Computed properties of Zr4NbC3N2 (R-3m)

Zr4NbC3N2 was modelled from Ti4NbC3N2 (R-3m; itself a constructed crystal) by replacing Ti by Zr.

How was it computed?
We optimised the atoms and lattice with plane-wave r2SCAN in VASP, keeping the symmetry. For comparison we relaxed it with PBEsol (VASP) and the machine-learned potential SevenNet-0.

Computing times, on virtual CPUs of a shared Intel Xeon server
Method | k-points | One run
r2SCAN (VASP) | 12×12×12 | 3.3 min on 8 CPUs
PBEsol (VASP) | 12×12×12 | 3.1 min on 4 CPUs
SevenNet-0 | n/a | under 1 s on 1 CPU
One run is the wall time to compute the 10-atom cell from scratch, at fixed geometry with those k-points, plus any analysis of its bands, orbitals and charges, which differs between methods.

The formation energy's elemental references include diamond-cubic C. The density of states is a broadened average over interpolated bands, and can be 20% or more from the value at the Fermi level itself.

Where are the atoms?
{"space_group": "R-3m (No. 166, hexagonal axes)", "abc_angstrom": [3.266, 3.266, 39.945], "angles": [90, 90, 120], "sites": [["C", "3b", 0, 0, 0.5], ["C", "6c", 0, 0, 0.3013], ["N", "6c", 0, 0, 0.0988], ["Zr", "6c", 0, 0, 0.1998], ["Zr", "6c", 0, 0, 0.3978], ["Nb", "3a", 0, 0, 0]]}

What does the calculation predict?
Method | Formation energy (eV/atom) | Volume per atom (Å³) | Bulk modulus (GPa) | Density of states at E_F (states/eV per atom)
r2SCAN | −1.420 | 12.30 | n/a | 0.22
PBEsol | −1.332 | 12.02 | n/a | 0.24
SevenNet-0 | −1.192 | 12.45 | 260 | n/a

It has no band gap in r2SCAN, and the states at the Fermi level are mainly Zr d and Nb d.

What is known of its stability?
At 0 K, SevenNet-0 finds no imaginary vibration in a supercell of 40 atoms.